Relaxed surfaces of TiTc (Pm-3m)

Miller indices refer to the conventional cell with roughly a = 3.1 Å. A slab's termination, or an adsorbate's site, needn't be the most stable one. Unless it was free, the lattice is the bulk crystal's, which may come from another functional.

A (100) slab (6 Tc and 6 Ti atoms), relaxed in RPBE with the first 6 atoms held:
12
Lattice="4.4188 0 0 0 4.4188 0 0 0 22.5114" pbc="T T F"
Tc 2.598 0 6.156
Tc 4.03 2.209 6.156
Ti 0.038 0 7.711
Ti 2.172 2.209 7.711
Tc 2.209 0 9.225
Tc 0 2.209 9.225
Ti 0.004 0 10.774
Ti 2.206 2.209 10.774
Tc 2.208 0 12.433
Tc 0.002 2.209 12.433
Ti 0.002 0 13.781
Ti 2.208 2.209 13.781

A (100) slab with CO added as an adsorbate (1 C, 1 O, 12 Tc and 12 Ti atoms), relaxed in RPBE with the first 12 atoms held:
26
Lattice="4.4188 4.4188 0 -4.4188 4.4188 0 0 0 22.5114" pbc="T T F"
Tc -0.389 2.209 6.156
Tc -1.821 4.419 6.156
Tc 2.598 4.419 6.156
Tc -0.389 6.628 6.156
Ti 2.172 2.209 7.711
Ti -4.381 4.419 7.711
Ti 0.038 4.419 7.711
Ti 2.172 6.628 7.711
Tc 0 2.209 9.225
Tc -2.209 4.419 9.225
Tc 2.209 4.419 9.225
Tc 0 6.628 9.225
Ti 0.011 4.442 10.786
Ti -2.194 6.633 10.817
Ti 2.184 6.62 10.788
Ti 0.001 8.815 10.819
Tc 0.008 2.203 12.294
Tc -2.207 4.418 12.403
Tc 2.202 4.42 12.424
Tc 0 6.634 12.451
Ti -2.15 2.206 13.829
Ti 0.004 4.363 13.831
Ti 0.02 0.114 13.922
Ti 2.093 2.195 13.923
C -0.097 2.311 14.535
O 0.785 1.423 15.272
